Relaxed surfaces of Hf2Ru3Sb2 (R3m)

Miller indices refer to the conventional cell with roughly a = 4.5 Å, c = 21.9 Å. A slab's termination, or an adsorbate's site, needn't be the most stable one. Unless it was free, the lattice is the bulk crystal's, which may come from another functional.

A (11-20) slab (10 Hf, 15 Ru and 10 Sb atoms), relaxed in r2SCAN+rVV10:
35
Lattice="7.7036 0 0 -2.5911 7.2917 0 0 0 23.9356" pbc="T T F"
Sb 5.129 1.805 7.367
Sb -0.103 5.466 7.383
Hf 2.501 3.594 7.527
Ru 5.052 4.515 7.614
Ru 2.464 6.389 7.63
Hf 5.055 7.241 7.579
Ru 2.581 0.878 7.663
Ru 6.276 0.869 9.721
Sb 1.115 1.788 9.713
Ru 3.804 2.739 9.711
Hf 6.396 3.661 9.673
Ru 1.29 4.523 9.709
Sb 3.859 5.488 9.748
Hf 1.075 7.239 9.76
Hf 7.693 0.014 11.968
Ru 2.531 0.925 11.968
Sb 5.175 1.85 11.968
Hf 2.392 3.586 11.968
Ru 4.974 4.517 11.968
Sb -0.165 5.393 11.968
Ru 2.503 6.366 11.968
Ru 6.276 0.869 14.215
Sb 1.115 1.788 14.223
Ru 3.804 2.739 14.224
Ru 1.29 4.523 14.227
Sb 3.859 5.488 14.187
Hf 1.075 7.239 14.176
Hf 6.396 3.661 14.262
Ru 2.581 0.878 16.272
Ru 5.052 4.515 16.321
Ru 2.464 6.389 16.305
Hf 2.501 3.594 16.409
Hf 5.055 7.241 16.357
Sb 5.129 1.805 16.569
Sb -0.103 5.466 16.553

A (01-18) slab (10 Hf, 15 Ru and 10 Sb atoms), relaxed in r2SCAN+rVV10 with the first 7 atoms held:
35
Lattice="4.4678 0 0 0 12.6156 0 0 0 24.069" pbc="T T F"
Ru 2.234 1.488 12.048
Ru 2.234 4.59 11.974
Sb 0 9.312 11.962
Hf 0 12.459 11.953
Sb 0 3.113 12.116
Hf 0 6.243 12.083
Ru 2.234 10.968 12.075
Sb 0 2.985 7.417
Hf 0 6.197 7.517
Sb 0 9.341 7.472
Ru 2.234 4.673 7.747
Ru 2.234 7.854 7.712
Ru 2.234 10.863 7.708
Hf 0 12.487 7.724
Hf 2.234 3.004 9.692
Ru 0 7.726 9.747
Ru 0 1.467 9.842
Ru 0 4.643 9.792
Sb 2.234 12.481 9.757
Sb 2.234 6.274 9.885
Hf 2.234 9.421 9.864
Ru 0 1.399 14.195
Sb 2.234 6.162 14.187
Hf 2.234 9.288 14.179
Hf 2.234 3.089 14.344
Ru 0 7.769 14.316
Ru 0 10.939 14.3
Sb 2.234 12.566 14.346
Ru 2.234 10.824 16.326
Ru 2.234 4.664 16.364
Hf 0 6.182 16.444
Ru 2.234 7.844 16.378
Hf 0 12.45 16.44
Sb 0 2.987 16.509
Sb 0 9.322 16.728

A (01-15) slab (8 Hf, 12 Ru and 8 Sb atoms), relaxed in r2SCAN+rVV10 with the first 12 atoms held:
28
Lattice="4.4678 0 0 2.2339 9.7097 0 0 0 25.7492" pbc="T T F"
Ru 2.234 5.505 10.665
Sb 4.468 4.1 11.143
Ru 2.234 2.502 11.448
Hf 4.468 0.88 11.733
Ru 4.468 9.167 12.194
Sb 2.234 7.529 12.464
Hf 2.234 4.57 13.285
Ru 4.468 2.935 13.558
Sb 2.234 1.53 14.035
Ru 2.234 9.642 14.341
Hf 4.468 8.02 14.625
Ru 2.234 6.597 15.086
Hf 2.234 9.556 7.693
Ru 4.468 8.048 7.979
Sb 2.234 6.488 8.07
Ru 4.468 5.124 8.649
Hf 2.234 3.471 8.806
Ru 4.468 1.952 9.316
Sb 2.234 0.417 9.593
Hf 4.468 7.151 10.41
Sb 4.468 4.987 15.328
Hf 4.468 1.998 16.178
Ru 2.234 0.404 16.46
Sb 2.234 8.699 17.034
Ru 4.468 7.158 17.076
Hf 2.234 5.635 17.532
Ru 4.468 4.062 17.781
Sb 2.234 2.63 18.091

A (11-20) slab (16 Hf, 24 Ru and 16 Sb atoms), relaxed in r2SCAN+rVV10 with the first 14 atoms held:
56
Lattice="7.7036 0 0 -2.5911 7.2917 0 0 0 30.6373" pbc="T T F"
Ru 6.29 0.867 14.202
Sb 1.138 1.773 14.202
Ru 3.801 2.72 14.202
Hf -1.296 3.646 14.202
Ru 1.259 4.554 14.202
Sb 3.872 5.482 14.202
Hf 1.11 7.238 14.202
Hf -0.001 0 16.436
Ru 2.555 0.908 16.436
Sb 5.167 1.836 16.436
Hf 2.405 3.592 16.436
Ru 4.995 4.512 16.436
Sb -0.157 5.419 16.436
Ru 2.506 6.365 16.436
Sb 5.139 1.803 7.366
Sb -0.096 5.466 7.385
Hf 2.509 3.591 7.525
Ru 5.062 4.512 7.615
Ru 2.471 6.386 7.631
Hf 5.066 7.239 7.579
Ru 2.594 0.873 7.667
Ru 6.288 0.865 9.722
Sb 1.129 1.784 9.714
Ru 3.811 2.739 9.711
Hf -1.297 3.657 9.671
Ru 1.298 4.521 9.708
Sb 3.867 5.485 9.747
Hf 1.089 7.237 9.76
Hf 0.001 0.005 11.962
Ru 2.55 0.914 11.988
Sb 5.175 1.841 11.966
Hf 2.403 3.587 11.959
Ru 4.989 4.514 11.971
Sb -0.156 5.405 11.958
Ru 2.511 6.364 11.984
Ru 1.254 4.559 18.649
Ru 6.285 0.868 18.666
Sb 1.14 1.759 18.679
Ru 3.807 2.718 18.654
Hf -1.295 3.651 18.676
Sb 3.88 5.487 18.672
Hf 1.107 7.233 18.679
Ru 2.594 0.875 20.929
Sb 5.163 1.839 20.89
Hf 2.384 3.591 20.878
Ru 4.993 4.511 20.915
Sb -0.167 5.43 20.923
Ru 2.516 6.385 20.926
Hf -0.002 0.011 20.966
Ru 6.358 0.866 23.023
Ru 3.766 2.74 23.007
Ru 1.298 4.519 22.971
Hf 6.361 3.593 23.058
Hf 1.214 7.237 23.112
Sb 1.199 1.82 23.252
Sb 3.843 5.449 23.272
